Relaxed structures from a DFT study of S substituting for Al at the coincidence interface of Al-terminated θ-CuAl2(001) with two sheets of graphene

They can include metastable forms and reference structures, such as a clean host or a free molecule. Learned potentials proposed many of the starting structures, and made any amorphous part.

A periodic cell (Al63Cu32S), relaxed in r2SCAN+rVV10:
96
Lattice="11.9776 0 0 0 11.9776 0 0 0 9.5793" pbc="T T T"
Al 8.026 0.958 0.012
Al 5.054 2.035 0.021
Al 6.946 3.952 0.011
Al 3.952 5.02 0.03
Al 9.865 5.106 0.044
Al 2.022 6.95 0.027
Al 7.983 6.976 0.023
Al 5.034 8.024 0.03
Al 11.021 8.046 0.018
Al 0.958 9.939 0.009
Al 6.939 9.934 0.019
Al 3.983 10.982 0.023
Al 9.939 11.022 0.011
Al 2.107 0.881 0.054
Al 10.987 2.003 0.066
Cu 0.009 0.026 1.208
Cu 3.047 2.949 1.214
Cu 9.013 3.008 1.208
Cu 5.969 5.987 1.221
Cu 11.934 6.039 1.211
Cu 2.993 8.962 1.219
Cu 8.979 9.004 1.217
Cu 6.009 11.974 1.217
Al 1.987 4.978 2.31
Al 3.974 0.935 2.412
Al 9.924 0.942 2.442
Al 6.969 2.037 2.411
Al 0.979 2.06 2.421
Al 5.062 3.936 2.413
Al 11.052 3.966 2.423
Al 8.016 5.038 2.405
Al 3.918 6.909 2.432
Al 9.925 6.97 2.413
Al 6.939 8.037 2.415
Al 0.938 8.053 2.413
Al 5.044 9.935 2.416
Al 11.021 9.962 2.416
Al 2.039 11.013 2.404
Al 8.022 11.018 2.423
Cu 0.009 0.015 3.603
Cu 6 0.005 3.612
Cu 3.018 3.005 3.589
Cu 8.996 3.007 3.604
Cu 0.013 6.008 3.587
Cu 5.987 5.997 3.608
Cu 3.002 8.982 3.606
Cu 8.987 8.993 3.611
Al 2.092 0.921 4.72
Al 9.91 5.09 4.716
Al 8.035 0.957 4.808
Al 5.048 2.041 4.801
Al 11.054 2.072 4.777
Al 6.936 3.946 4.79
Al 0.983 3.978 4.793
Al 3.963 5.04 4.776
Al 2.046 6.954 4.774
Al 8.014 6.971 4.806
Al 11.028 8.038 4.798
Al 5.059 8.052 4.791
Al 0.953 9.936 4.789
Al 6.948 9.944 4.804
Al 3.973 11.013 4.804
Al 9.942 11.032 4.807
Cu 5.997 0.001 6.005
Cu 3.016 3.004 5.982
Cu 8.972 2.989 5.986
Cu 0.012 6.007 5.981
Cu 6.001 5.991 5.998
Cu 2.997 8.994 5.996
Cu 8.988 8.992 6.004
Cu 11.97 11.971 5.986
Al 1.104 1.867 7.07
Al 10.858 4.089 7.065
Al 2.16 5.153 7.075
Al 3.947 0.947 7.192
Al 9.922 0.942 7.203
Al 6.935 2.046 7.206
Al 5.035 3.96 7.188
Al 8.015 5.044 7.201
Al 9.936 6.938 7.186
Al 4.023 7.018 7.191
Al 0.965 8.027 7.188
Al 6.941 8.032 7.2
Al 5.041 9.934 7.197
Al 11.031 9.931 7.203
Al 2.043 11.011 7.195
Al 8.025 11.021 7.203
Cu 0.003 0.009 8.392
Cu 5.982 0.002 8.399
Cu 2.986 3.005 8.402
Cu 8.994 2.999 8.39
Cu 0.009 5.978 8.402
Cu 5.983 5.984 8.401
Cu 2.99 8.981 8.399
Cu 8.987 8.973 8.397
S 0.561 3.552 8.649

A periodic cell (Al63Cu32S), relaxed in r2SCAN+rVV10:
96
Lattice="11.9776 0 0 0 11.9776 0 0 0 9.5793" pbc="T T T"
Al 2.072 0.939 -0.001
Al 8.057 0.97 0.005
Al 5.113 2.067 0.008
Al 11.095 2.1 0.003
Al 7.024 3.971 0.006
S 1.838 4.824 0.01
Al 4.251 4.85 0.004
Al 9.939 5.056 -0.001
Al 8.058 6.968 0.003
Al 1.866 7.239 0.001
Al 5.082 8.062 0.007
Al 11.062 8.096 0
Al 0.996 10.01 0.007
Al 6.976 9.959 0.003
Al 3.984 11.042 0.005
Al 9.961 11.043 0.007
Cu 0.014 0.027 1.201
Cu 6.018 0.022 1.204
Cu 3.054 2.938 1.218
Cu 9.024 2.995 1.201
Cu 6.027 6.02 1.211
Cu 11.936 6.037 1.215
Cu 3.042 9.006 1.214
Cu 9.017 9.002 1.204
Al 3.994 0.952 2.431
Al 9.952 0.953 2.404
Al 0.977 2.048 2.411
Al 6.97 2.059 2.402
Al 11.047 3.949 2.41
Al 8.071 5.043 2.402
Al 3.993 6.971 2.447
Al 9.945 6.974 2.423
Al 6.982 8.053 2.403
Al 5.075 9.963 2.407
Al 11.056 9.955 2.407
Al 8.054 11.037 2.404
Al 2.062 11.052 2.404
Al 5.076 3.96 2.453
Al 0.981 8.061 2.457
Al 2.125 5.099 2.562
Cu 0.025 0.022 3.596
Cu 6.032 0.014 3.605
Cu 3.017 3.009 3.598
Cu 9.018 3.005 3.594
Cu 0.029 5.994 3.594
Cu 6.046 6.014 3.604
Cu 3.035 9.027 3.604
Cu 9.011 9.01 3.602
Al 2.065 0.973 4.793
Al 8.064 0.969 4.794
Al 5.063 2.059 4.797
Al 11.055 2.061 4.796
Al 0.955 3.935 4.792
Al 6.98 3.961 4.794
Al 9.966 5.041 4.791
Al 4.003 5.066 4.792
Al 2.078 6.991 4.791
Al 8.075 6.961 4.794
Al 11.058 8.048 4.793
Al 5.081 8.061 4.794
Al 0.98 9.958 4.795
Al 6.979 9.961 4.796
Al 9.967 11.044 4.794
Al 3.98 11.061 4.796
Cu 0.026 0.02 5.991
Cu 6.031 0.015 5.988
Cu 3.013 3.013 5.991
Cu 9.015 3.006 5.99
Cu 0.025 5.997 5.986
Cu 6.043 6.015 5.986
Cu 3.036 9.027 5.987
Cu 9.011 9.013 5.985
Al 2.116 5.106 7.025
Al 5.076 3.961 7.131
Al 3.987 6.971 7.147
Al 0.98 8.059 7.128
Al 3.99 0.948 7.16
Al 9.951 0.956 7.178
Al 0.974 2.045 7.173
Al 6.971 2.057 7.182
Al 11.044 3.953 7.175
Al 8.07 5.043 7.187
Al 9.946 6.974 7.163
Al 6.983 8.055 7.187
Al 5.074 9.964 7.188
Al 11.056 9.951 7.18
Al 8.055 11.035 7.187
Al 2.061 11.054 7.187
Cu 0.01 0.026 8.385
Cu 6.017 0.023 8.386
Cu 3.054 2.94 8.369
Cu 9.021 2.994 8.385
Cu 6.026 6.021 8.377
Cu 11.938 6.037 8.365
Cu 3.042 9.011 8.378
Cu 9.018 9 8.384

A periodic cell (Al59C80Cu30S), relaxed in r2SCAN+rVV10 with the first 58 atoms held:
170
Lattice="5.9905 5.9905 0 -11.981 5.9905 0 -0.4196 -0.4196 19.7198" pbc="T T T"
C -1.664 1.918 14.944
C -3.055 2.309 14.935
C 0.729 2.502 14.941
C -0.66 2.914 14.92
C -5.859 3.106 14.927
C -7.25 3.51 14.918
C -1.061 4.307 14.917
C -2.451 4.716 14.936
C -7.655 4.902 14.927
C -9.041 5.315 14.938
C -0.06 5.302 14.94
C -5.254 5.507 14.93
C 3.722 5.499 14.941
C 2.335 5.91 14.925
C -2.864 6.102 14.932
C -4.254 6.506 14.918
C -9.45 6.704 14.92
C -10.842 7.105 14.925
C 1.934 7.302 14.92
C -8.452 7.706 14.935
C 0.545 7.71 14.938
C -4.659 7.897 14.932
C -6.044 8.309 14.936
C -2.257 8.504 14.942
C -8.843 9.097 14.944
C -6.454 9.7 14.917
C -7.846 10.1 14.92
C -5.459 10.701 14.94
C -1.261 0.516 14.996
C 1.737 3.51 14.996
C -3.456 3.708 14.985
C -4.858 4.113 14.963
C 1.332 4.911 14.953
C -6.648 5.902 14.963
C -11.84 6.102 14.953
C -0.46 6.701 14.998
C -1.862 7.109 14.981
C -7.053 7.305 14.985
C -3.652 8.898 14.981
C -4.059 10.301 14.998
Cu -1.098 0.675 17.244
Cu 1.895 3.673 17.244
Cu -3.961 3.789 17.232
Cu -6.971 6.799 17.232
Cu -0.973 6.787 17.231
Cu -3.974 9.788 17.231
Al -3.086 1.701 18.49
Al -6.033 2.825 18.484
Al -0.11 2.755 18.494
Al -7.935 4.728 18.484
Al -1.942 4.727 18.487
Al 3.975 4.66 18.494
Al -10.982 5.792 18.486
Al -4.933 5.828 18.483
Al 1.022 5.769 18.486
Al -9.06 7.675 18.49
Al -3.03 7.73 18.478
Al -6.034 8.819 18.487
Al 1.431 2.11 1.105
Al -1.55 3.215 1.103
Al -5.629 5.131 1.074
Al 0.343 5.118 1.093
Al -8.641 6.228 1.091
Al -2.644 6.236 1.081
Al 3.329 6.205 1.101
Al -4.532 8.125 1.09
Al 1.471 8.133 1.086
Al -7.55 9.214 1.089
Al -1.538 9.236 1.091
Al -5.647 11.106 1.104
Cu -0.579 7.186 2.24
Cu -0.613 1.17 2.304
Cu -3.587 4.185 2.292
Cu 2.388 4.164 2.28
Cu -6.597 7.17 2.265
Cu -3.599 10.174 2.281
Al -1.539 5.135 3.414
Al -4.563 6.216 3.435
Al 1.466 6.221 3.437
Al -2.639 8.134 3.432
Al -5.64 9.21 3.441
Al -2.625 2.168 3.501
Al -5.617 3.237 3.453
Al 0.364 3.193 3.489
Al -7.565 5.133 3.473
Al 4.415 5.137 3.485
Al -10.565 6.196 3.491
Al -8.649 8.12 3.453
Cu -6.623 7.173 4.646
Cu -0.571 7.183 4.599
Cu -0.618 1.18 4.705
Cu -3.602 4.199 4.709
Cu 2.384 4.172 4.664
Cu -3.624 10.152 4.69
Al -2.63 6.249 5.665
Al -4.561 2.137 5.828
Al 0.332 5.116 5.77
Al -8.669 6.21 5.821
Al 3.322 6.213 5.845
Al -4.583 8.085 5.752
Al -7.567 9.235 5.806
Al -1.565 9.219 5.796
Al 1.419 2.138 5.866
Al -1.563 3.239 5.899
Al -5.669 5.154 5.856
Al -5.649 11.122 5.865
Cu -0.641 7.181 7.014
Cu -3.635 4.192 7.144
Cu 2.369 4.165 7.118
Cu -6.627 7.187 7.053
Cu -0.607 1.183 7.17
Cu -3.6 10.087 7.172
Al -2.915 7.802 7.837
Al -5.751 9.254 8.049
Al -2.789 2.002 8.066
Al -5.758 3.217 8.069
Al 0.277 3.3 8.096
Al -7.52 5.134 8.083
Al 4.417 5.116 8.116
Al -10.472 6.231 8.11
Al 1.34 6.18 8.109
Al -8.629 8.093 8.108
Al -1.454 5.205 8.153
S -3.553 5.822 8.814
C -1.212 0.504 11.648
C -0.208 1.507 11.648
C 2.788 4.502 11.644
C -8.998 5.295 11.63
C -10.392 5.701 11.628
C 2.384 5.894 11.644
C -7.995 6.298 11.638
C 0.99 6.299 11.645
C 3.386 6.898 11.65
C -10.797 7.094 11.638
C -8.4 7.692 11.638
C 0.585 7.693 11.649
C -9.794 8.097 11.643
C -7.396 8.695 11.643
C -5 9.295 11.646
C -2.604 9.893 11.643
C -7.801 10.088 11.642
C -5.405 10.688 11.637
C -6.798 11.092 11.642
C -3.009 2.301 11.662
C -4.402 2.706 11.665
C -0.613 2.9 11.662
C -2.006 3.305 11.68
C -7.201 3.499 11.655
C 1.784 3.499 11.65
C 0.391 3.903 11.662
C -4.805 4.099 11.699
C -6.198 4.502 11.673
C -2.411 4.696 11.717
C -3.803 5.1 11.738
C -0.014 5.296 11.666
C -1.407 5.699 11.691
C -6.601 5.894 11.665
C -4.208 6.494 11.727
C -5.598 6.898 11.686
C -1.811 7.093 11.682
C -3.204 7.497 11.697
C -0.808 8.096 11.658
C -6.003 8.29 11.655
C -3.607 8.89 11.659
Cu -1.039 0.732 19.624
Cu 1.948 3.73 19.61
Cu -3.995 3.769 19.599
Cu -6.998 6.764 19.596
Cu -1.001 6.767 19.588
Cu -3.999 9.756 19.6

A periodic cell (Al59C80Cu30S), relaxed in r2SCAN+rVV10 with the first 58 atoms held:
170
Lattice="5.9905 5.9905 0 -11.981 5.9905 0 -0.4196 -0.4196 19.7198" pbc="T T T"
C -1.664 1.918 14.944
C -3.055 2.309 14.935
C 0.729 2.502 14.941
C -0.66 2.914 14.92
C -5.859 3.106 14.927
C -7.25 3.51 14.918
C -1.061 4.307 14.917
C -2.451 4.716 14.936
C -7.655 4.902 14.927
C -9.041 5.315 14.938
C -0.06 5.302 14.94
C -5.254 5.507 14.93
C 3.722 5.499 14.941
C 2.335 5.91 14.925
C -2.864 6.102 14.932
C -4.254 6.506 14.918
C -9.45 6.704 14.92
C -10.842 7.105 14.925
C 1.934 7.302 14.92
C -8.452 7.706 14.935
C 0.545 7.71 14.938
C -4.659 7.897 14.932
C -6.044 8.309 14.936
C -2.257 8.504 14.942
C -8.843 9.097 14.944
C -6.454 9.7 14.917
C -7.846 10.1 14.92
C -5.459 10.701 14.94
C -1.261 0.516 14.996
C 1.737 3.51 14.996
C -3.456 3.708 14.985
C -4.858 4.113 14.963
C 1.332 4.911 14.953
C -6.648 5.902 14.963
C -11.84 6.102 14.953
C -0.46 6.701 14.998
C -1.862 7.109 14.981
C -7.053 7.305 14.985
C -3.652 8.898 14.981
C -4.059 10.301 14.998
Cu -1.098 0.675 17.244
Cu 1.895 3.673 17.244
Cu -3.961 3.789 17.232
Cu -6.971 6.799 17.232
Cu -0.973 6.787 17.231
Cu -3.974 9.788 17.231
Al -3.086 1.701 18.49
Al -6.033 2.825 18.484
Al -0.11 2.755 18.494
Al -7.935 4.728 18.484
Al -1.942 4.727 18.487
Al 3.975 4.66 18.494
Al -10.982 5.792 18.486
Al -4.933 5.828 18.483
Al 1.022 5.769 18.486
Al -9.06 7.675 18.49
Al -3.03 7.73 18.478
Al -6.034 8.819 18.487
Al 1.436 2.107 1.105
Al -1.536 3.21 1.079
Al -5.636 5.133 1.074
Al 0.34 5.121 1.101
Al -8.626 6.225 1.093
Al -2.634 6.238 1.085
Al 3.329 6.204 1.099
Al -4.541 8.121 1.093
Al 1.459 8.121 1.086
Al -7.541 9.209 1.101
Al -1.532 9.227 1.093
Al -5.65 11.1 1.096
Cu -3.573 4.179 2.249
Cu -0.609 1.162 2.279
Cu 2.392 4.16 2.286
Cu -6.587 7.169 2.297
Cu -0.584 7.175 2.276
Cu -3.601 10.163 2.271
Al -2.627 2.13 3.441
Al -5.622 3.223 3.442
Al -7.555 5.135 3.443
Al -4.534 6.223 3.425
Al -2.617 8.136 3.448
Al 0.359 3.2 3.469
Al -1.526 5.144 3.453
Al 4.421 5.122 3.478
Al -10.551 6.205 3.463
Al 1.426 6.199 3.468
Al -8.622 8.128 3.486
Al -5.64 9.187 3.486
Cu -3.553 4.167 4.615
Cu -0.614 1.172 4.661
Cu 2.38 4.176 4.675
Cu -6.617 7.141 4.717
Cu -0.586 7.191 4.686
Cu -3.62 10.157 4.657
Al -5.609 5.103 5.681
Al -4.53 2.132 5.834
Al 1.421 2.133 5.811
Al -1.528 3.239 5.81
Al -2.632 6.224 5.798
Al 3.338 6.219 5.828
Al -4.573 8.07 5.846
Al -1.578 9.246 5.761
Al -5.681 11.091 5.806
Al 0.343 5.156 5.852
Al -8.675 6.194 5.87
Al -7.574 9.186 5.877
Cu -3.6 4.155 7.042
Cu -0.597 1.187 7.103
Cu 2.375 4.194 7.13
Cu -3.622 10.141 7.061
Cu -6.64 7.143 7.166
Cu -0.612 7.248 7.17
Al -5.895 3.537 7.843
Al -2.784 8.051 8.039
Al -2.657 2.122 8.073
Al 0.28 3.281 8.078
Al -1.572 5.137 8.1
Al 4.458 5.126 8.1
Al -10.554 6.175 8.085
Al 1.487 6.284 8.101
Al -8.793 8.085 8.089
Al -5.659 9.283 8.097
Al -4.457 6.118 8.177
S -6.559 5.505 8.83
C -1.223 0.656 11.643
C -2.615 1.059 11.643
C -0.219 1.659 11.643
C -3.02 2.452 11.641
C -0.624 3.051 11.639
C -2.017 3.456 11.639
C 0.38 4.055 11.64
C 4.169 4.249 11.649
C 2.776 4.654 11.646
C -2.422 4.848 11.639
C 5.172 5.253 11.643
C -0.024 5.447 11.633
C -10.402 5.853 11.648
C -1.417 5.852 11.63
C 2.373 6.046 11.64
C 0.979 6.451 11.632
C -1.822 7.246 11.643
C 0.574 7.844 11.644
C -5.011 9.447 11.647
C -5.415 10.84 11.643
C 1.173 1.256 11.652
C 2.176 2.258 11.661
C -4.414 2.857 11.655
C -7.212 3.652 11.688
C 1.773 3.65 11.65
C -8.605 4.056 11.667
C -4.819 4.25 11.692
C -6.21 4.654 11.732
C -3.815 5.253 11.667
C -9.008 5.449 11.674
C -6.614 6.048 11.747
C -8.006 6.451 11.711
C -4.22 6.646 11.677
C -5.612 7.05 11.709
C -3.215 7.65 11.657
C -8.411 7.843 11.679
C -0.819 8.249 11.652
C -6.016 8.443 11.669
C -7.408 8.848 11.666
C -3.618 9.043 11.654
Cu -1.039 0.728 19.608
Cu 1.952 3.728 19.617
Cu -3.995 3.766 19.591
Cu -6.997 6.764 19.602
Cu -1.003 6.762 19.598
Cu -3.998 9.754 19.601

A periodic cell (Al59C80Cu30S), relaxed in r2SCAN+rVV10 with the first 58 atoms held:
170
Lattice="5.9905 5.9905 0 -11.981 5.9905 0 -0.4196 -0.4196 19.7198" pbc="T T T"
C -1.664 1.918 14.944
C -3.055 2.309 14.935
C 0.729 2.502 14.941
C -0.66 2.914 14.92
C -5.859 3.106 14.927
C -7.25 3.51 14.918
C -1.061 4.307 14.917
C -2.451 4.716 14.936
C -7.655 4.902 14.927
C -9.041 5.315 14.938
C -0.06 5.302 14.94
C -5.254 5.507 14.93
C 3.722 5.499 14.941
C 2.335 5.91 14.925
C -2.864 6.102 14.932
C -4.254 6.506 14.918
C -9.45 6.704 14.92
C -10.842 7.105 14.925
C 1.934 7.302 14.92
C -8.452 7.706 14.935
C 0.545 7.71 14.938
C -4.659 7.897 14.932
C -6.044 8.309 14.936
C -2.257 8.504 14.942
C -8.843 9.097 14.944
C -6.454 9.7 14.917
C -7.846 10.1 14.92
C -5.459 10.701 14.94
C -1.261 0.516 14.996
C 1.737 3.51 14.996
C -3.456 3.708 14.985
C -4.858 4.113 14.963
C 1.332 4.911 14.953
C -6.648 5.902 14.963
C -11.84 6.102 14.953
C -0.46 6.701 14.998
C -1.862 7.109 14.981
C -7.053 7.305 14.985
C -3.652 8.898 14.981
C -4.059 10.301 14.998
Cu -1.098 0.675 17.244
Cu 1.895 3.673 17.244
Cu -3.961 3.789 17.232
Cu -6.971 6.799 17.232
Cu -0.973 6.787 17.231
Cu -3.974 9.788 17.231
Al -3.086 1.701 18.49
Al -6.033 2.825 18.484
Al -0.11 2.755 18.494
Al -7.935 4.728 18.484
Al -1.942 4.727 18.487
Al 3.975 4.66 18.494
Al -10.982 5.792 18.486
Al -4.933 5.828 18.483
Al 1.022 5.769 18.486
Al -9.06 7.675 18.49
Al -3.03 7.73 18.478
Al -6.034 8.819 18.487
Al 1.436 2.105 1.09
Al -1.551 3.214 1.105
Al -5.633 5.128 1.086
Al 0.339 5.121 1.092
Al -8.633 6.229 1.089
Al -2.638 6.226 1.091
Al 3.334 6.22 1.097
Al -4.534 8.113 1.094
Al 1.453 8.126 1.094
Al -7.538 9.208 1.087
Al -1.538 9.22 1.095
Al -5.65 11.104 1.096
Cu -0.605 1.171 2.304
Cu -3.594 4.177 2.291
Cu 2.398 4.175 2.252
Cu -6.586 7.162 2.279
Cu -0.596 7.173 2.27
Cu -3.597 10.159 2.269
Al 0.35 3.223 3.424
Al -7.549 5.125 3.446
Al -10.549 6.197 3.448
Al 1.448 6.234 3.434
Al -8.632 8.117 3.441
Al -2.644 8.108 3.441
Al -2.611 2.15 3.5
Al -5.623 3.209 3.471
Al -1.573 5.141 3.474
Al 4.443 5.137 3.47
Al -4.571 6.194 3.484
Al -5.639 9.187 3.471
Cu 2.4 4.202 4.615
Cu -0.603 7.161 4.649
Cu -3.596 10.131 4.649
Cu -0.585 1.166 4.721
Cu -3.592 4.159 4.689
Cu -6.61 7.135 4.689
Al 1.459 2.147 5.681
Al -4.551 2.11 5.825
Al 0.333 5.107 5.771
Al -8.678 6.183 5.762
Al -2.645 6.192 5.848
Al -4.565 8.085 5.813
Al -7.538 9.19 5.8
Al -1.526 9.187 5.797
Al -1.538 3.206 5.901
Al -5.637 5.11 5.85
Al 3.349 6.2 5.857
Al -5.617 11.084 5.87
Cu 2.401 4.135 7.035
Cu -3.6 4.174 7.146
Cu -0.621 7.14 7.096
Cu -3.574 10.13 7.055
Cu -0.603 1.133 7.163
Cu -6.681 7.154 7.173
Al -8.976 7.847 7.85
Al -7.476 4.987 8.038
Al -2.799 2.013 8.067
Al -5.623 3.165 8.121
Al 4.474 4.953 8.06
Al -1.499 5.066 8.099
Al 1.386 6.131 8.108
Al -4.536 6.278 8.091
Al -2.674 8.122 8.094
Al -5.595 9.184 8.11
Al 0.408 3.329 8.166
S 1.016 1.229 8.835
C -4.403 2.74 11.639
C -4.807 4.134 11.645
C -2.41 4.731 11.641
C -3.804 5.136 11.64
C -1.406 5.735 11.641
C 2.384 5.93 11.648
C 0.99 6.334 11.638
C -4.207 6.529 11.643
C -5.6 6.934 11.641
C -1.812 7.129 11.646
C 0.584 7.728 11.636
C -0.809 8.133 11.646
C -6.005 8.327 11.639
C -1.21 0.54 11.693
C -2.604 0.942 11.661
C -0.209 1.542 11.734
C -3.009 2.335 11.651
C -0.612 2.933 11.694
C -2.005 3.338 11.659
C -7.203 3.535 11.658
C 1.784 3.533 11.687
C -8.596 3.939 11.666
C 0.391 3.937 11.677
C -6.2 4.538 11.656
C 2.787 4.537 11.659
C -9.001 5.332 11.686
C -0.013 5.33 11.652
C -10.392 5.736 11.721
C -6.604 5.93 11.653
C -7.997 6.334 11.669
C -3.204 7.533 11.651
C -8.401 7.728 11.677
C -9.794 8.131 11.721
C -7.397 8.731 11.65
C -3.608 8.926 11.658
C -5.001 9.331 11.651
C -7.8 10.124 11.655
C -5.404 10.725 11.683
C -6.797 11.128 11.674
C -10.796 7.128 11.754
Cu -1.04 0.734 19.614
Cu 1.952 3.733 19.6
Cu -3.999 3.767 19.61
Cu -6.996 6.763 19.597
Cu -1.005 6.762 19.598
Cu -4 9.752 19.601

A periodic cell (Al59C80Cu30S), relaxed in r2SCAN+rVV10 with the first 58 atoms held:
170
Lattice="5.9905 5.9905 0 -11.981 5.9905 0 -0.4196 -0.4196 19.7198" pbc="T T T"
C -1.664 1.918 14.944
C -3.055 2.309 14.935
C 0.729 2.502 14.941
C -0.66 2.914 14.92
C -5.859 3.106 14.927
C -7.25 3.51 14.918
C -1.061 4.307 14.917
C -2.451 4.716 14.936
C -7.655 4.902 14.927
C -9.041 5.315 14.938
C -0.06 5.302 14.94
C -5.254 5.507 14.93
C 3.722 5.499 14.941
C 2.335 5.91 14.925
C -2.864 6.102 14.932
C -4.254 6.506 14.918
C -9.45 6.704 14.92
C -10.842 7.105 14.925
C 1.934 7.302 14.92
C -8.452 7.706 14.935
C 0.545 7.71 14.938
C -4.659 7.897 14.932
C -6.044 8.309 14.936
C -2.257 8.504 14.942
C -8.843 9.097 14.944
C -6.454 9.7 14.917
C -7.846 10.1 14.92
C -5.459 10.701 14.94
C -1.261 0.516 14.996
C 1.737 3.51 14.996
C -3.456 3.708 14.985
C -4.858 4.113 14.963
C 1.332 4.911 14.953
C -6.648 5.902 14.963
C -11.84 6.102 14.953
C -0.46 6.701 14.998
C -1.862 7.109 14.981
C -7.053 7.305 14.985
C -3.652 8.898 14.981
C -4.059 10.301 14.998
Cu -1.098 0.675 17.244
Cu 1.895 3.673 17.244
Cu -3.961 3.789 17.232
Cu -6.971 6.799 17.232
Cu -0.973 6.787 17.231
Cu -3.974 9.788 17.231
Al -3.086 1.701 18.49
Al -6.033 2.825 18.484
Al -0.11 2.755 18.494
Al -7.935 4.728 18.484
Al -1.942 4.727 18.487
Al 3.975 4.66 18.494
Al -10.982 5.792 18.486
Al -4.933 5.828 18.483
Al 1.022 5.769 18.486
Al -9.06 7.675 18.49
Al -3.03 7.73 18.478
Al -6.034 8.819 18.487
Al 1.433 2.116 1.103
Al -1.548 3.216 1.084
Al -5.638 5.14 1.076
Al 0.344 5.125 1.115
Al -8.629 6.243 1.091
Al -2.639 6.235 1.08
Al 3.331 6.205 1.104
Al -4.528 8.125 1.089
Al 1.45 8.111 1.091
Al -7.544 9.222 1.096
Al -1.528 9.227 1.094
Al -5.643 11.113 1.096
Cu -3.601 4.17 2.242
Cu -0.61 1.173 2.28
Cu 2.39 4.17 2.305
Cu -6.585 7.189 2.276
Cu -0.598 7.174 2.298
Cu -3.584 10.186 2.265
Al -2.651 2.117 3.438
Al -1.554 5.125 3.418
Al -10.54 6.237 3.448
Al -4.548 6.225 3.43
Al -2.633 8.148 3.438
Al -5.63 9.228 3.441
Al -5.646 3.211 3.46
Al 0.369 3.208 3.487
Al 4.416 5.143 3.489
Al -7.536 5.162 3.465
Al 1.409 6.2 3.504
Al -8.61 8.15 3.49
Cu -3.605 4.152 4.605
Cu -3.592 10.205 4.642
Cu -0.603 1.193 4.664
Cu 2.386 4.193 4.706
Cu -6.572 7.213 4.683
Cu -0.62 7.186 4.714
Al -2.667 6.21 5.671
Al -1.539 3.251 5.772
Al -5.648 5.158 5.79
Al 3.347 6.243 5.844
Al -8.621 6.262 5.806
Al -4.506 8.166 5.751
Al -5.663 11.147 5.801
Al -4.555 2.154 5.851
Al 1.438 2.161 5.869
Al 0.333 5.154 5.905
Al -7.548 9.234 5.862
Al -1.572 9.255 5.856
Cu -3.611 4.227 7.022
Cu -3.614 10.203 7.044
Cu -0.585 1.217 7.118
Cu 2.396 4.181 7.171
Cu -6.509 7.191 7.162
Cu -0.611 7.229 7.155
Al -4.218 6.505 7.837
Al -5.683 9.339 8.044
Al -2.607 2.237 8.107
Al 0.264 3.321 8.093
Al -5.677 3.402 8.052
Al -7.591 5.162 8.1
Al 4.448 5.165 8.122
Al -10.515 6.2 8.112
Al 1.582 6.351 8.073
Al -8.653 8.05 8.099
Al -1.638 5.053 8.165
S -2.245 7.158 8.823
C -1.177 0.596 11.646
C -2.57 1 11.648
C -0.174 1.6 11.647
C -2.974 2.394 11.647
C 2.821 4.595 11.647
C -8.964 5.387 11.639
C -10.358 5.793 11.635
C -6.568 5.987 11.643
C -7.961 6.391 11.631
C -10.763 7.187 11.639
C -8.367 7.785 11.63
C -9.76 8.19 11.641
C -5.97 8.383 11.643
C -7.363 8.788 11.634
C -7.768 10.181 11.64
C -5.371 10.78 11.644
C -6.764 11.184 11.643
C -4.368 2.798 11.651
C -0.578 2.992 11.661
C -1.971 3.397 11.661
C -7.168 3.59 11.678
C 1.818 3.592 11.652
C -8.56 3.994 11.667
C 0.425 3.996 11.667
C -4.772 4.191 11.657
C -6.165 4.594 11.658
C -2.375 4.791 11.685
C -3.768 5.194 11.671
C 0.02 5.389 11.688
C -1.371 5.794 11.724
C 2.417 5.988 11.651
C 1.024 6.392 11.666
C -4.172 6.588 11.687
C -5.565 6.991 11.651
C -3.169 7.59 11.73
C 0.619 7.786 11.673
C -0.774 8.188 11.711
C -3.573 8.981 11.688
C -4.966 9.386 11.654
C -1.775 7.186 11.751
Cu -1.042 0.734 19.609
Cu 1.95 3.73 19.625
Cu -4.001 3.763 19.587
Cu -6.994 6.765 19.596
Cu -1.006 6.761 19.605
Cu -3.996 9.759 19.599
